Relaxed crystal structures

NaScTe2 (R-3m), relaxed in PBE:
{"group": "R-3m", "cell": {"a": 4.238, "c": 22.617}, "sites": [["Na", "3a", 0, 0, 0], ["Sc", "3b", 0, 0, 0.5], ["Te", "6c", 0, 0, 0.2399]]}

NaCaBi (Pnma), relaxed in PBE:
{"group": "Pnma", "cell": {"a": 8.089, "b": 4.789, "c": 9.677}, "sites": [["Ca", "4c", 0.0445, 0.25, 0.1757], ["Na", "4c", 0.1341, 0.25, 0.5563], ["Bi", "4c", 0.2379, 0.25, 0.8698]]}
